Relaxed surfaces of Zn2I5Cl (C2/c)

Miller indices refer to the conventional cell with roughly a = 12.0 Å, b = 6.6 Å, c = 18.4 Å, beta = 116.5°. A slab's termination, or an adsorbate's site, needn't be the most stable one. Unless it was free, the lattice is the bulk crystal's, which may come from another functional.

A (11-2) slab (6 Cl, 30 I and 12 Zn atoms), relaxed in r2SCAN:
48
Lattice="6.8076 0 0 -0.218 18.1387 0 0 0 28.8551" pbc="T T F"
Cl 1.297 3.015 7.26
I 4.983 10.578 7.497
I 4.728 1.256 7.586
Zn 6.127 3.252 8.308
I 0.75 8.611 8.356
I 1.036 17.315 8.567
Zn 2.366 1.502 8.701
I 2.917 6.884 8.878
I 3.435 15.647 9.297
I 5.599 5.125 9.805
Zn 4.566 11.581 9.779
I 5.703 14.006 9.957
I 2.1 11.994 10.61
Zn 0.809 9.741 10.783
I 2.107 2.729 10.973
Cl 5.498 10.285 11.455
Cl 4.998 0.595 12.486
I 1.626 7.983 12.532
Zn 2.787 1.091 12.907
I 1.358 16.928 13.018
I 4.779 5.872 13.727
I 4.611 14.948 13.98
Zn 5.769 17.297 14.005
I 0.258 4.158 14.428
I 0.149 13.227 14.428
Zn 1.337 9.156 14.85
I 2.495 11.505 14.875
I 2.545 2.443 15.128
I 5.748 9.526 15.837
Zn 4.537 7.224 15.948
I 5.698 0.332 16.324
Cl 2.326 7.72 16.369
Cl 1.608 16.169 17.4
I 5.217 5.586 17.882
Zn 6.297 16.712 18.072
I 5.006 14.46 18.245
I 1.403 12.448 18.898
I 1.725 3.19 19.05
Zn 2.54 14.873 19.076
I 3.671 10.807 19.558
I 4.407 1.431 19.977
Zn 4.958 6.813 20.154
I 6.07 9.139 20.288
Zn 1.197 5.063 20.547
I 6.356 17.842 20.5
I 2.596 7.059 21.269
I 2.122 15.876 21.359
Cl 6.027 5.3 21.595

A (10-2) slab (6 Cl, 30 I and 12 Zn atoms), relaxed in r2SCAN with the first 20 atoms held:
48
Lattice="6.6215 0 0 0 22.8116 0 0 0 28.1175" pbc="T T F"
I 3.121 9.198 11.423
I 3.5 20.604 11.423
I 6.432 6.336 12.412
I 0.189 17.742 12.412
I 3.371 1.365 13.042
I 3.251 12.771 13.042
Zn 4.658 8.081 13.213
Zn 1.964 19.487 13.213
I 3.311 4.128 14.059
Cl 5.901 9.831 14.059
I 3.311 15.534 14.059
Cl 0.721 21.237 14.059
Zn 1.964 0.176 14.904
Zn 4.658 11.582 14.904
I 3.251 6.891 15.075
I 3.371 18.297 15.075
I 0.189 1.92 15.705
I 6.432 13.326 15.705
I 3.121 10.464 16.695
I 3.5 21.87 16.695
I 6.094 5.085 7.137
I 0.527 16.49 7.137
I 6.61 8.551 8.658
I 0.012 19.957 8.658
Zn 0.629 4.393 9.179
Zn 5.993 15.799 9.179
I 6.611 11.257 9.659
I 0.01 22.663 9.659
Cl 2.468 5.588 9.816
Cl 4.154 16.993 9.816
Zn 1.368 7.455 10.62
Zn 5.253 18.861 10.62
I 6.613 2.628 10.892
I 0.009 14.034 10.892
I 0.009 5.628 17.226
I 6.613 17.034 17.226
Zn 5.253 0.802 17.497
Zn 1.368 12.208 17.497
Cl 4.154 2.669 18.301
Cl 2.468 14.075 18.301
I 6.611 8.405 18.459
I 0.01 19.811 18.459
Zn 5.993 3.864 18.939
Zn 0.629 15.269 18.939
I 6.61 11.111 19.46
I 0.012 22.517 19.46
I 0.527 3.172 20.981
I 6.094 14.578 20.981

A (11-4) slab (6 Cl, 30 I and 12 Zn atoms), relaxed in r2SCAN with the first 27 atoms held:
48
Lattice="6.8076 0 0 -0.5852 25.3198 0 0 0 25.4448" pbc="T T F"
Cl 1.981 10.662 10.498
I 5.375 12.536 10.706
I 2.126 14.739 10.731
I 5.764 2 10.799
I 3.478 3.853 10.907
I 4.877 8.081 10.893
I -0.218 16.513 10.907
I 1.494 24.945 10.92
I 1.193 5.706 11.014
I 4.246 18.286 11.082
I 0.997 20.489 11.107
Cl 4.391 22.363 11.315
Zn 2.193 22.649 11.957
Zn 5.38 20.425 12.082
Zn 4.579 8.197 13.484
Zn 0.958 5.974 13.609
Cl 5.568 6.259 14.251
I 2.154 8.133 14.459
I 5.713 10.336 14.484
I 1.657 3.678 14.646
I 1.959 22.916 14.552
I 3.369 12.109 14.659
I 5.082 20.541 14.673
I -0.327 24.769 14.659
I 4.78 1.303 14.767
I 1.025 13.883 14.835
I 4.584 16.086 14.86
I 5.18 4.026 6.901
I 6.055 8.47 6.982
I 2.335 21.218 7.074
I 3.987 10.322 7.206
I 1.531 12.437 7.154
I 4.257 24.985 7.342
I 0.266 22.973 7.357
Cl 1.414 1.564 7.562
Zn 6.012 2.097 8.183
Zn 1.865 25.063 8.372
Zn 1.011 12.579 9.663
Zn 4.159 10.386 9.921
Cl 1.212 17.929 13.857
Zn 6.166 18.185 15.228
Zn 2.01 16.305 15.307
Zn 4.584 2.303 17.092
Zn 1.617 4.038 17.268
I 0.791 17.483 17.369
Cl 2.564 1.917 17.92
I 2.671 6.059 18.225
I 6.096 3.659 18.512
